Relaxed structures: BiOCl on PtSeS

In the stack, the two sheets are strained by up to about 3% to share a cell.

The stack (Bi24Cl24O24Pt15S15Se15), relaxed in r2SCAN+rVV10:
117
Lattice="10.8535 0 0 -5.4267 15.9778 0 0 0 25.2187" pbc="T T F"
Se -0.012 2.112 7.025
Se 3.628 2.111 7.022
Se 7.237 2.119 7.041
Se 1.807 5.315 7.018
Se 5.433 5.31 7.035
Se 9.039 5.31 7.037
Se -0.003 8.511 7.026
Se 3.62 8.512 7.024
Se 7.236 8.502 7.039
Se -1.804 11.697 7.031
Se 1.81 11.713 7.028
Se 5.422 11.696 7.029
Se -3.619 14.888 7.022
Se 0.009 14.899 7.031
Se 3.61 14.901 7.033
Pt 1.809 3.194 8.332
Pt 0.002 6.393 8.349
Pt 3.617 6.395 8.345
Pt 1.809 9.593 8.345
Pt -1.81 15.973 8.345
Pt 5.426 15.975 8.348
Pt 7.235 0.003 8.366
Pt 5.425 3.195 8.362
Pt 9.046 3.196 8.365
Pt 7.235 6.39 8.369
Pt -1.807 9.585 8.361
Pt 5.425 9.584 8.359
Pt -3.619 12.776 8.35
Pt 0.001 12.784 8.358
Pt 3.618 12.785 8.356
S 1.811 1.071 9.531
S 0.016 4.273 9.545
S 3.603 4.275 9.536
S 1.812 7.48 9.536
S 5.413 1.076 9.562
S 9.054 1.078 9.565
S 7.234 4.272 9.574
S -1.804 7.465 9.564
S 5.42 7.467 9.563
S -3.618 10.655 9.56
S 0.004 10.668 9.555
S 3.616 10.67 9.552
S -1.82 13.852 9.55
S 1.809 13.868 9.563
S 5.436 13.853 9.552
Cl 1.666 12.141 12.847
Cl 1.662 1.516 12.896
Cl 7.097 1.506 12.852
Cl -1.065 4.161 12.873
Cl 4.399 4.16 12.886
Cl 1.663 6.807 12.887
Cl 7.097 6.825 12.85
Cl -1.056 9.485 12.854
Cl 4.386 9.479 12.858
Cl -3.761 12.169 12.855
Cl -1.037 14.829 12.863
Cl 4.369 14.825 12.855
Bi 4.384 1.502 14.269
Bi 9.803 1.502 14.266
Bi 1.665 4.165 14.273
Bi 7.094 4.165 14.262
Bi -1.05 6.829 14.266
Bi 4.384 6.829 14.268
Bi 1.667 9.493 14.268
Bi 7.094 9.49 14.264
Bi -1.047 12.154 14.265
Bi 4.379 12.154 14.265
Bi -3.76 14.816 14.27
Bi 1.668 14.818 14.263
O 0.309 0.17 15.557
O 3.025 0.17 15.557
O 5.739 0.171 15.556
O 8.449 0.17 15.555
O 0.308 2.835 15.559
O 3.025 2.835 15.559
O 5.739 2.833 15.557
O 8.449 2.834 15.557
O 0.308 5.497 15.557
O 3.024 5.497 15.558
O 5.738 5.499 15.556
O 8.449 5.499 15.556
O -2.404 8.161 15.555
O 0.309 8.161 15.556
O 3.025 8.161 15.556
O 5.739 8.161 15.555
O -2.403 10.824 15.552
O 0.31 10.823 15.552
O 3.023 10.823 15.552
O 5.737 10.825 15.552
O -2.404 13.486 15.553
O 0.309 13.485 15.552
O 3.023 13.485 15.552
O 5.735 13.486 15.552
Bi 1.667 1.503 16.84
Bi 7.094 1.505 16.842
Bi -1.049 4.165 16.841
Bi 4.38 4.165 16.84
Bi 1.667 6.827 16.84
Bi 7.094 6.825 16.841
Bi -1.047 9.49 16.841
Bi 4.381 9.49 16.841
Bi -3.761 12.153 16.84
Bi 1.665 12.156 16.84
Bi -1.046 14.819 16.841
Bi 4.38 14.819 16.841
Cl 4.382 1.5 18.258
Cl 9.809 1.5 18.258
Cl 1.668 4.165 18.26
Cl 7.095 4.165 18.261
Cl -1.048 6.829 18.257
Cl 4.378 6.829 18.257
Cl 1.669 9.492 18.257
Cl 7.096 9.492 18.257
Cl -1.045 12.153 18.259
Cl 4.381 12.153 18.259
Cl -3.761 14.815 18.256
Cl 1.666 14.814 18.257
